Relaxed structures from a DFT study of Fe on Mo's site at the 1/2⟨111⟩ screw dislocation in Mo (Im-3m)

They can include metastable forms and reference structures, such as a clean host or a free molecule. Learned potentials proposed many of the starting structures, and made any amorphous part.

The defect in the dipole's cell (FeMo692, net moment 2.9 μB), relaxed in PBEsol with the first 510 atoms held:
693
Lattice="26.8772 -24.396 1.3538 26.8772 24.396 -1.3538 0 0 8.1315" pbc="T T T"
Mo 27.551 21.079 -1.038
Mo 37.763 12.198 -0.619
Mo 14.741 12.197 -0.55
Mo 18.612 9.994 -0.378
Mo 33.944 9.976 -0.445
Mo 18.611 14.401 -0.379
Mo 33.944 14.419 -0.445
Mo 18.619 5.584 -0.28
Mo 22.465 7.778 -0.258
Mo 30.125 7.75 -0.296
Mo 26.304 9.98 -0.275
Mo 22.466 12.197 -0.3
Mo 30.128 12.197 -0.337
Mo 26.304 14.414 -0.275
Mo 22.464 16.616 -0.258
Mo 30.125 16.645 -0.294
Mo 30.104 3.303 -0.164
Mo 26.291 5.543 -0.197
Mo 26.291 18.851 -0.195
Mo 30.104 21.093 -0.162
Mo 18.591 1.157 -0.052
Mo 9.552 3.385 -0.087
Mo 22.445 3.35 -0.132
Mo 44.13 5.527 -0.096
Mo 26.25 1.105 -0.048
Mo 26.25 23.29 -0.046
Mo 40.315 3.336 0.076
Mo 9.573 7.785 0.066
Mo 33.864 -3.379 0.217
Mo 18.54 -3.298 0.217
Mo 37.721 -1.165 0.218
Mo 14.756 -1.093 0.219
Mo 40.31 7.77 0.152
Mo 46.767 -3.369 0.291
Mo 13.46 5.582 0.335
Mo 13.452 9.99 0.295
Mo 36.489 9.981 0.348
Mo 36.489 14.414 0.348
Mo 42.921 -1.168 0.367
Mo 4.481 -1.073 0.375
Mo 50.574 -1.123 0.409
Mo 36.49 5.544 0.408
Mo 14.707 -5.544 0.492
Mo 46.715 1.072 0.525
Mo 8.275 1.167 0.533
Mo 17.328 7.789 0.514
Mo 32.672 7.75 0.537
Mo 17.321 12.197 0.467
Mo 32.672 12.197 0.495
Mo 32.671 16.646 0.538
Mo 37.745 -9.991 0.606
Mo 37.737 -5.582 0.565
Mo 21.183 9.991 0.593
Mo 28.854 9.975 0.601
Mo 25.027 12.197 0.622
Mo 21.183 14.403 0.593
Mo 28.854 14.42 0.602
Mo 10.887 -7.77 0.749
Mo 36.44 1.092 0.681
Mo 13.476 1.164 0.683
Mo 32.656 3.297 0.683
Mo 17.332 3.379 0.684
Mo 28.844 5.531 0.683
Mo 21.181 5.573 0.682
Mo 25.023 7.767 0.661
Mo 25.022 16.627 0.661
Mo 21.18 18.821 0.681
Mo 28.843 18.864 0.685
Mo 41.624 -7.786 0.834
Mo 10.882 -3.336 0.824
Mo 28.804 1.088 0.845
Mo 24.998 3.333 0.777
Mo 42.866 3.307 0.773
Mo 8.274 5.585 0.841
Mo 24.997 21.062 0.779
Mo 24.946 -1.106 0.948
Mo 21.143 1.14 0.86
Mo 42.856 7.758 0.922
Mo 7.066 -5.528 0.996
Mo 41.644 -3.385 0.987
Mo 32.605 -1.158 0.952
Mo 17.288 -1.068 1.019
Mo 45.495 -5.585 1.072
Mo 39.037 1.108 1.125
Mo 12.16 3.405 1.129
Mo 39.036 5.555 1.128
Mo 12.16 7.783 1.13
Mo 39.037 9.986 1.128
Mo 49.321 -3.351 1.222
Mo 7.031 -1.067 1.238
Mo 17.254 -5.528 1.26
Mo 36.428 -3.385 1.264
Mo 45.468 -1.158 1.301
Mo 35.217 7.758 1.334
Mo 16.033 9.992 1.327
Mo 35.216 12.198 1.302
Mo 16.033 14.403 1.326
Mo 35.217 16.638 1.335
Mo 36.449 -7.785 1.418
Mo 13.438 -3.337 1.432
Mo 3.176 1.141 1.397
Mo 49.269 1.088 1.41
Mo 16.046 5.584 1.418
Mo 31.4 9.973 1.448
Mo 31.4 14.422 1.449
Mo 13.434 -12.198 1.52
Mo 13.433 -7.771 1.506
Mo 35.207 3.307 1.482
Mo 31.394 5.524 1.536
Mo 19.9 7.787 1.502
Mo 23.747 9.985 1.53
Mo 19.897 12.197 1.456
Mo 27.58 12.197 1.513
Mo 23.747 14.409 1.53
Mo 19.899 16.607 1.502
Mo 31.394 18.871 1.538
Mo 40.328 -9.991 1.648
Mo 41.633 1.091 1.572
Mo 10.846 1.166 1.581
Mo 45.417 3.297 1.571
Mo 6.988 3.379 1.576
Mo 19.891 3.368 1.649
Mo 23.737 5.558 1.61
Mo 27.576 7.757 1.552
Mo 27.576 16.637 1.553
Mo 23.736 18.836 1.611
Mo 40.336 -5.583 1.687
Mo 31.358 1.073 1.729
Mo 16.045 1.166 1.726
Mo 27.551 3.316 1.671
Mo 27.551 21.079 1.672
Mo 27.5 -23.273 1.845
Mo 9.613 -5.544 1.763
Mo 27.5 -1.123 1.845
Mo 23.697 1.122 1.766
Mo 41.583 5.543 1.848
Mo 44.204 -7.79 1.866
Mo 35.151 -1.167 1.885
Mo 19.838 -1.074 1.882
Mo 10.861 5.582 1.923
Mo 41.585 9.981 1.909
Mo 44.208 -3.379 2.035
Mo 5.78 -3.297 2.04
Mo 40.35 -1.167 2.029
Mo 9.564 -1.092 2.039
Mo 15.989 -3.308 2.129
Mo 37.763 7.77 2.105
Mo 37.763 12.198 2.091
Mo 35.15 -5.585 2.193
Mo 1.927 -1.089 2.201
Mo 48.02 -1.142 2.214
Mo 37.759 3.336 2.178
Mo 14.747 7.785 2.193
Mo 14.741 12.197 2.161
Mo 15.98 -7.759 2.277
Mo 51.823 1.105 2.303
Mo 5.729 1.157 2.31
Mo 14.768 3.384 2.347
Mo 18.612 9.994 2.332
Mo 33.944 9.976 2.265
Mo 18.611 14.401 2.332
Mo 33.944 14.419 2.266
Mo 44.165 1.067 2.373
Mo 33.943 5.527 2.351
Mo 18.619 5.584 2.431
Mo 30.125 7.75 2.415
Mo 26.304 9.98 2.436
Mo 22.466 12.197 2.411
Mo 30.128 12.197 2.373
Mo 26.304 14.414 2.436
Mo 30.125 16.645 2.417
Mo 39.037 -12.198 2.483
Mo 12.16 -9.986 2.483
Mo 39.036 -7.784 2.481
Mo 12.16 -5.555 2.483
Mo 39.037 -3.406 2.482
Mo 12.159 -1.109 2.486
Mo 30.104 3.303 2.546
Mo 26.291 5.543 2.514
Mo 22.465 7.778 2.452
Mo 22.464 16.616 2.452
Mo 26.291 18.851 2.515
Mo 30.104 21.093 2.549
Mo 33.908 1.067 2.592
Mo 9.552 3.385 2.624
Mo 22.445 3.35 2.579
Mo 44.13 5.527 2.615
Mo 26.25 1.105 2.663
Mo 18.591 1.157 2.659
Mo 26.25 23.29 2.665
Mo 42.922 -5.586 2.769
Mo 8.331 -3.307 2.838
Mo 22.392 -1.089 2.766
Mo 30.053 -1.141 2.751
Mo 40.315 3.336 2.786
Mo 9.573 7.785 2.777
Mo 33.864 -3.379 2.928
Mo 18.54 -3.298 2.928
Mo 37.721 -1.165 2.929
Mo 14.756 -1.093 2.93
Mo 40.31 7.77 2.862
Mo 46.767 -3.369 3.001
Mo 13.46 5.582 3.046
Mo 13.452 9.99 3.005
Mo 42.921 -1.168 3.078
Mo 4.481 -1.073 3.086
Mo 50.574 -1.123 3.12
Mo 36.49 5.544 3.118
Mo 36.489 9.981 3.058
Mo 36.489 14.414 3.059
Mo 14.707 -5.544 3.203
Mo 46.715 1.072 3.236
Mo 8.275 1.167 3.243
Mo 17.328 7.789 3.224
Mo 32.672 7.75 3.247
Mo 17.321 12.197 3.178
Mo 32.672 12.197 3.205
Mo 32.671 16.646 3.249
Mo 37.745 -14.406 3.317
Mo 14.708 -9.982 3.263
Mo 37.745 -9.991 3.316
Mo 37.737 -5.582 3.276
Mo 21.183 9.991 3.303
Mo 28.854 9.975 3.312
Mo 25.027 12.197 3.332
Mo 21.183 14.403 3.303
Mo 28.854 14.42 3.313
Mo 36.441 1.092 3.392
Mo 13.476 1.164 3.394
Mo 32.656 3.297 3.394
Mo 17.332 3.379 3.394
Mo 28.844 5.531 3.393
Mo 21.181 5.573 3.393
Mo 25.023 7.767 3.371
Mo 25.022 16.627 3.372
Mo 21.18 18.821 3.392
Mo 28.844 18.864 3.396
Mo 10.887 -7.77 3.459
Mo 41.624 -7.786 3.545
Mo 10.882 -3.336 3.535
Mo 24.998 3.333 3.488
Mo 42.866 3.307 3.483
Mo 24.997 21.062 3.489
Mo 21.143 1.14 3.571
Mo 28.804 1.088 3.556
Mo 8.274 5.585 3.552
Mo 42.856 7.758 3.633
Mo 7.066 -5.528 3.707
Mo 41.644 -3.385 3.697
Mo 32.605 -1.158 3.663
Mo 17.288 -1.068 3.73
Mo 24.946 -1.106 3.658
Mo 45.495 -5.585 3.782
Mo 39.037 1.108 3.835
Mo 12.16 3.405 3.839
Mo 39.036 5.555 3.839
Mo 12.16 7.783 3.84
Mo 39.037 9.986 3.839
Mo 49.321 -3.351 3.932
Mo 7.031 -1.067 3.949
Mo 17.254 -5.528 3.97
Mo 36.429 -3.385 3.975
Mo 45.468 -1.158 4.011
Mo 35.217 7.758 4.045
Mo 16.033 9.992 4.037
Mo 35.216 12.198 4.013
Mo 16.033 14.403 4.036
Mo 35.217 16.638 4.045
Mo 36.449 -7.785 4.129
Mo 13.438 -3.337 4.143
Mo 3.176 1.141 4.108
Mo 49.269 1.088 4.12
Mo 16.046 5.584 4.129
Mo 13.434 -12.198 4.23
Mo 13.433 -7.771 4.217
Mo 35.207 3.307 4.193
Mo 31.394 5.524 4.246
Mo 19.9 7.787 4.213
Mo 23.747 9.985 4.24
Mo 31.4 9.973 4.158
Mo 19.897 12.197 4.166
Mo 27.58 12.197 4.223
Mo 23.747 14.409 4.24
Mo 31.4 14.422 4.159
Mo 19.899 16.607 4.212
Mo 31.394 18.871 4.248
Mo 41.633 1.091 4.283
Mo 10.846 1.166 4.292
Mo 45.417 3.297 4.281
Mo 6.988 3.379 4.286
Mo 23.737 5.558 4.321
Mo 27.576 7.757 4.262
Mo 27.576 16.637 4.264
Mo 23.736 18.836 4.321
Mo 40.328 -9.991 4.359
Mo 40.336 -5.583 4.398
Mo 31.358 1.073 4.439
Mo 16.045 1.166 4.437
Mo 27.551 3.316 4.381
Mo 19.891 3.368 4.359
Mo 27.551 21.079 4.383
Mo 9.613 -5.544 4.473
Mo 23.697 1.122 4.476
Mo 27.5 -23.273 4.556
Mo 44.204 -7.79 4.576
Mo 35.151 -1.167 4.596
Mo 19.838 -1.074 4.593
Mo 27.5 -1.123 4.556
Mo 41.583 5.543 4.558
Mo 10.861 5.582 4.634
Mo 41.585 9.981 4.619
Mo 44.209 -3.379 4.746
Mo 40.351 -1.167 4.739
Mo 9.564 -1.092 4.749
Mo 5.78 -3.298 4.751
Mo 15.989 -3.308 4.839
Mo 37.763 7.77 4.815
Mo 37.763 12.198 4.802
Mo 35.15 -5.585 4.903
Mo 1.927 -1.089 4.911
Mo 48.02 -1.142 4.924
Mo 37.759 3.336 4.889
Mo 14.747 7.785 4.903
Mo 14.741 12.197 4.871
Mo 15.98 -7.759 4.987
Mo 51.823 1.105 5.013
Mo 5.729 1.157 5.021
Mo 18.612 9.994 5.043
Mo 33.944 9.976 4.976
Mo 18.611 14.401 5.042
Mo 33.944 14.419 4.976
Mo 44.165 1.067 5.083
Mo 14.768 3.384 5.058
Mo 33.943 5.527 5.062
Mo 18.619 5.584 5.141
Mo 30.125 7.75 5.125
Mo 26.304 9.98 5.146
Mo 22.466 12.197 5.121
Mo 30.128 12.197 5.084
Mo 26.304 14.414 5.146
Mo 30.125 16.645 5.127
Mo 39.037 -12.198 5.193
Mo 12.16 -9.986 5.193
Mo 39.036 -7.784 5.192
Mo 12.16 -5.555 5.193
Mo 39.037 -3.406 5.193
Mo 12.159 -1.109 5.196
Mo 26.291 5.543 5.224
Mo 22.465 7.778 5.163
Mo 22.464 16.616 5.163
Mo 26.291 18.851 5.226
Mo 33.908 1.067 5.302
Mo 30.104 3.303 5.257
Mo 9.552 3.385 5.334
Mo 22.445 3.35 5.289
Mo 44.13 5.527 5.325
Mo 30.104 21.093 5.259
Mo 26.25 1.105 5.373
Mo 18.591 1.157 5.369
Mo 26.25 23.29 5.375
Mo 42.922 -5.586 5.48
Mo 8.331 -3.307 5.549
Mo 22.392 -1.089 5.476
Mo 30.053 -1.141 5.462
Mo 40.315 3.336 5.497
Mo 9.573 7.785 5.487
Mo 33.864 -3.379 5.638
Mo 18.54 -3.298 5.638
Mo 37.721 -1.164 5.639
Mo 14.756 -1.093 5.64
Mo 40.31 7.77 5.573
Mo 46.767 -3.369 5.712
Mo 13.452 9.99 5.716
Mo 42.921 -1.168 5.788
Mo 4.481 -1.073 5.796
Mo 50.574 -1.123 5.83
Mo 36.49 5.544 5.829
Mo 13.46 5.582 5.756
Mo 36.489 9.981 5.769
Mo 36.489 14.414 5.769
Mo 14.707 -5.544 5.913
Mo 46.715 1.072 5.946
Mo 17.328 7.789 5.935
Mo 17.321 12.197 5.888
Mo 32.672 12.197 5.916
Mo 37.745 -14.406 6.027
Mo 14.708 -9.982 5.973
Mo 37.745 -9.991 6.027
Mo 37.737 -5.582 5.986
Mo 8.275 1.167 5.954
Mo 32.672 7.75 5.958
Mo 21.183 9.991 6.014
Mo 28.854 9.975 6.022
Mo 25.027 12.197 6.043
Mo 21.183 14.403 6.014
Mo 28.854 14.42 6.024
Mo 32.671 16.646 5.96
Mo 36.44 1.092 6.102
Mo 13.476 1.164 6.105
Mo 32.656 3.297 6.104
Mo 17.332 3.379 6.105
Mo 28.844 5.531 6.104
Mo 21.181 5.573 6.103
Mo 25.023 7.767 6.082
Mo 25.022 16.627 6.083
Mo 21.18 18.821 6.103
Mo 28.844 18.864 6.107
Mo 10.887 -7.77 6.17
Mo 10.882 -3.336 6.245
Mo 24.998 3.333 6.198
Mo 42.866 3.307 6.194
Mo 24.997 21.062 6.2
Mo 41.624 -7.786 6.255
Mo 21.143 1.14 6.281
Mo 28.804 1.088 6.266
Mo 8.274 5.585 6.262
Mo 42.856 7.758 6.343
Mo 7.066 -5.528 6.417
Mo 41.644 -3.385 6.408
Mo 32.605 -1.158 6.374
Mo 17.288 -1.068 6.44
Mo 24.946 -1.106 6.369
Mo 45.495 -5.585 6.493
Mo 39.037 1.108 6.546
Mo 39.036 5.555 6.55
Mo 39.037 9.986 6.549
Mo 49.321 -3.351 6.643
Mo 12.16 3.405 6.55
Mo 12.16 7.783 6.551
Mo 17.254 -5.528 6.681
Mo 36.428 -3.385 6.685
Mo 45.468 -1.158 6.722
Mo 7.031 -1.067 6.659
Mo 16.033 9.992 6.748
Mo 35.216 12.198 6.724
Mo 16.033 14.403 6.747
Mo 36.449 -7.785 6.839
Mo 3.176 1.141 6.819
Mo 49.269 1.088 6.83
Mo 16.046 5.584 6.839
Mo 35.217 7.758 6.756
Mo 35.217 16.638 6.756
Mo 13.434 -12.198 6.941
Mo 13.433 -7.771 6.927
Mo 13.438 -3.337 6.854
Mo 35.207 3.307 6.903
Mo 19.9 7.787 6.924
Mo 31.4 9.973 6.869
Mo 19.897 12.197 6.877
Mo 27.58 12.197 6.934
Mo 31.4 14.422 6.87
Mo 19.899 16.607 6.923
Mo 41.633 1.091 6.994
Mo 10.846 1.166 7.003
Mo 45.417 3.297 6.992
Mo 6.988 3.379 6.997
Mo 31.394 5.524 6.957
Mo 23.737 5.558 7.032
Mo 27.576 7.757 6.973
Mo 23.747 9.985 6.951
Mo 23.747 14.409 6.951
Mo 27.576 16.637 6.974
Mo 23.736 18.836 7.032
Mo 31.394 18.871 6.959
Mo 40.328 -9.991 7.069
Mo 40.336 -5.583 7.108
Mo 31.358 1.073 7.149
Mo 16.045 1.166 7.148
Mo 27.551 3.316 7.092
Mo 19.891 3.368 7.07
Mo 9.613 -5.544 7.184
Mo 23.697 1.122 7.187
Mo 27.5 -23.273 7.266
Mo 44.204 -7.79 7.287
Mo 35.152 -1.167 7.306
Mo 19.838 -1.074 7.304
Mo 27.5 -1.123 7.266
Mo 41.583 5.543 7.269
Mo 10.861 5.582 7.345
Mo 41.585 9.981 7.329
Mo 40.351 -1.167 7.449
Mo 44.209 -3.379 7.457
Mo 5.78 -3.297 7.462
Mo 15.989 -3.308 7.55
Mo 9.564 -1.092 7.46
Mo 37.763 7.77 7.526
Mo 35.15 -5.585 7.614
Mo 1.927 -1.089 7.622
Mo 48.02 -1.142 7.634
Mo 37.759 3.336 7.599
Mo 14.747 7.785 7.614
Mo 15.98 -7.759 7.698
Mo 51.823 1.105 7.724
Mo 5.729 1.157 7.732
Mo 44.165 1.067 7.793
Mo 14.768 3.384 7.769
Mo 33.943 5.527 7.772
Mo 39.037 -12.198 7.903
Mo 12.16 -9.986 7.904
Mo 39.036 -7.784 7.902
Mo 12.16 -5.555 7.904
Mo 39.037 -3.406 7.904
Mo 12.159 -1.109 7.907
Mo 33.908 1.067 8.012
Mo 42.922 -5.586 8.191
Mo 22.392 -1.089 8.187
Mo 30.053 -1.141 8.172
Mo 8.33 -3.307 8.26
Mo 37.745 -14.406 8.737
Mo 14.708 -9.982 8.684
Mo 4.429 3.369 0.609
Mo 46.681 5.526 0.72
Mo 28.751 -3.352 1.032
Mo 24.906 -18.848 1.096
Mo 24.906 -5.549 1.098
Mo 21.093 -3.306 1.065
Mo 32.577 -18.811 1.182
Mo 21.075 -16.643 1.194
Mo 28.731 -16.616 1.157
Mo 24.908 -14.387 1.192
Mo 21.071 -12.198 1.236
Mo 28.697 -12.198 1.218
Mo 24.908 -10.008 1.193
Mo 21.075 -7.753 1.196
Mo 28.731 -7.781 1.157
Mo 32.577 -5.585 1.18
Mo 17.254 -14.419 1.344
Mo 32.581 -14.4 1.279
Mo 17.254 -9.978 1.345
Mo 32.581 -9.996 1.279
Mo 36.454 -12.198 1.45
Mo 23.646 -21.078 1.939
Mo 23.646 -3.319 1.941
Mo 27.459 -18.832 2
Mo 27.459 -5.564 2.001
Mo 31.305 -3.369 1.962
Mo 23.624 -16.632 2.058
Mo 31.293 -16.605 2.109
Mo 27.444 -14.401 2.084
Mo 23.627 -12.198 2.101
Mo 27.444 -9.994 2.084
Mo 23.624 -7.764 2.06
Mo 31.293 -7.791 2.109
Mo 19.804 -5.527 2.076
Mo 19.802 -14.421 2.162
Mo 31.293 -12.198 2.156
Mo 19.802 -9.976 2.163
Mo 35.162 -14.403 2.285
Mo 15.982 -12.198 2.308
Mo 35.162 -9.993 2.285
Mo 47.97 3.303 2.419
Mo 26.199 -21.06 2.832
Mo 26.198 -3.336 2.834
Mo 22.354 -18.862 2.927
Mo 30.015 -18.819 2.928
Mo 26.174 -16.619 2.949
Mo 30.014 -5.577 2.928
Mo 22.354 -5.534 2.93
Mo 22.35 -14.416 3.009
Mo 30.006 -14.4 3.018
Fe 26.173 -12.198 2.99
Mo 22.35 -9.98 3.01
Mo 30.006 -9.996 3.018
Mo 26.174 -7.776 2.95
Mo 18.527 -16.646 3.072
Mo 33.867 -16.605 3.098
Mo 18.528 -12.198 3.115
Mo 33.872 -12.198 3.144
Mo 18.527 -7.752 3.074
Mo 33.867 -7.791 3.097
Mo 4.429 3.37 3.32
Mo 46.681 5.525 3.43
Mo 28.752 -21.044 3.743
Mo 28.751 -3.352 3.742
Mo 24.906 -18.847 3.807
Mo 24.906 -5.549 3.808
Mo 21.093 -3.305 3.776
Mo 32.577 -18.81 3.892
Mo 21.075 -16.642 3.905
Mo 28.729 -16.611 3.869
Mo 24.897 -14.406 3.883
Mo 21.076 -12.198 3.948
Mo 28.721 -12.198 3.909
Mo 24.897 -9.99 3.884
Mo 21.075 -7.754 3.907
Mo 28.728 -7.785 3.869
Mo 32.576 -5.586 3.89
Mo 32.581 -14.401 3.989
Mo 32.58 -9.996 3.989
Mo 17.255 -14.42 4.055
Mo 17.255 -9.978 4.055
Mo 36.455 -12.198 4.161
Mo 23.646 -21.078 4.649
Mo 27.459 -18.832 4.71
Mo 27.459 -5.564 4.711
Mo 31.305 -3.37 4.672
Mo 23.645 -3.318 4.651
Mo 23.621 -16.636 4.77
Mo 31.293 -16.605 4.819
Mo 27.432 -14.381 4.774
Mo 23.648 -12.198 4.792
Mo 27.432 -10.014 4.775
Mo 23.621 -7.76 4.772
Mo 31.293 -7.791 4.819
Mo 19.803 -5.526 4.786
Mo 19.801 -14.421 4.872
Mo 31.299 -12.198 4.867
Mo 19.801 -9.975 4.873
Mo 35.162 -14.403 4.996
Mo 15.983 -12.198 5.019
Mo 35.162 -9.994 4.995
Mo 47.97 3.304 5.13
Mo 26.199 -21.06 5.543
Mo 26.198 -3.336 5.544
Mo 22.354 -18.862 5.638
Mo 30.015 -18.819 5.639
Mo 30.014 -5.577 5.638
Mo 22.354 -5.534 5.64
Mo 26.174 -16.621 5.659
Mo 22.348 -14.417 5.719
Mo 30.008 -14.401 5.728
Mo 26.17 -12.198 5.693
Mo 22.348 -9.979 5.72
Mo 30.008 -9.995 5.728
Mo 26.173 -7.774 5.66
Mo 18.527 -16.646 5.783
Mo 33.867 -16.605 5.809
Mo 18.529 -12.198 5.826
Mo 18.527 -7.752 5.785
Mo 33.867 -7.791 5.807
Mo 33.872 -12.198 5.856
Mo 4.429 3.37 6.03
Mo 46.681 5.526 6.141
Mo 28.752 -21.044 6.453
Mo 24.906 -18.848 6.517
Mo 24.906 -5.548 6.519
Mo 28.751 -3.352 6.453
Mo 21.093 -3.306 6.486
Mo 32.578 -18.81 6.602
Mo 21.075 -16.643 6.615
Mo 28.726 -16.605 6.575
Mo 24.896 -14.409 6.595
Mo 28.725 -12.198 6.621
Mo 24.896 -9.987 6.596
Mo 21.075 -7.753 6.617
Mo 28.725 -7.791 6.576
Mo 32.577 -5.586 6.6
Mo 32.582 -14.4 6.7
Mo 21.082 -12.198 6.654
Mo 32.581 -9.996 6.7
Mo 17.255 -14.42 6.765
Mo 17.254 -9.977 6.766
Mo 36.454 -12.198 6.871
Mo 23.646 -21.078 7.36
Mo 27.46 -18.833 7.421
Mo 27.46 -5.564 7.422
Mo 31.305 -3.371 7.383
Mo 23.646 -3.318 7.362
Mo 23.627 -16.627 7.483
Mo 31.294 -16.606 7.53
Mo 27.446 -14.404 7.503
Mo 23.623 -12.198 7.521
Mo 27.446 -9.991 7.503
Mo 23.627 -7.769 7.485
Mo 31.293 -7.79 7.53
Mo 19.803 -5.527 7.497
Mo 19.8 -14.421 7.583
Mo 31.286 -12.198 7.58
Mo 19.801 -9.976 7.584
Mo 35.162 -14.403 7.706
Mo 15.983 -12.198 7.729
Mo 35.162 -9.993 7.706
Mo 47.97 3.304 7.84
Mo 26.199 -21.06 8.253
Mo 22.354 -18.862 8.348
Mo 30.015 -18.819 8.349
Mo 30.014 -5.577 8.348
Mo 26.198 -3.336 8.255
Mo 26.174 -16.621 8.371
Mo 22.348 -14.417 8.431
Mo 30.007 -14.401 8.44
Mo 26.17 -12.198 8.418
Mo 22.348 -9.979 8.431
Mo 30.007 -9.995 8.44
Mo 26.174 -7.774 8.372
Mo 22.354 -5.535 8.35
Mo 18.527 -16.645 8.493
Mo 33.867 -16.605 8.519
Mo 18.529 -12.198 8.536
Mo 18.527 -7.752 8.495
Mo 33.866 -7.791 8.518
Mo 33.872 -12.198 8.565
Mo 28.753 -21.044 9.164
